Relaxed surfaces of CuBi3Zr2 (P-4m2)

Miller indices refer to the conventional cell with roughly a = 4.1 Å, c = 8.9 Å. A slab's termination, or an adsorbate's site, needn't be the most stable one. Unless it was free, the lattice is the bulk crystal's, which may come from another functional.

A (001) slab with S added as an adsorbate (6 Bi, 2 Cu, 1 S and 4 Zr atoms), relaxed in RPBE with the first 8 atoms held:
13
Lattice="4.0984 4.0984 0 -4.0984 4.0984 0 0 0 21.6504" pbc="T T F"
Bi 0 2.049 6.322
Bi 0 6.148 6.322
Zr -2.049 4.098 7.247
Zr 2.049 4.098 7.247
Cu 0 0 9.575
Bi -2.049 2.049 9.575
Bi 2.049 2.049 9.575
Cu 0 4.098 9.575
Zr -0.135 1.637 11.999
Zr -0.135 6.566 12.001
Bi 1.482 4.101 12.367
Bi -1.518 4.101 13.307
S -4.086 4.104 13.988

A (001) slab (6 Bi, 2 Cu and 4 Zr atoms), relaxed in RPBE with the first 8 atoms held:
12
Lattice="4.0984 4.0984 0 -4.0984 4.0984 0 0 0 21.6504" pbc="T T F"
Bi 0 2.049 6.322
Bi 0 6.148 6.322
Zr -2.049 4.098 7.247
Zr 2.049 4.098 7.247
Cu 0 0 9.575
Bi -2.049 2.049 9.575
Bi 2.049 2.049 9.575
Cu 0 4.098 9.575
Zr -0.005 2.039 11.917
Zr -0.005 6.158 11.917
Bi 2.029 4.098 12.842
Bi -2.043 4.098 12.858
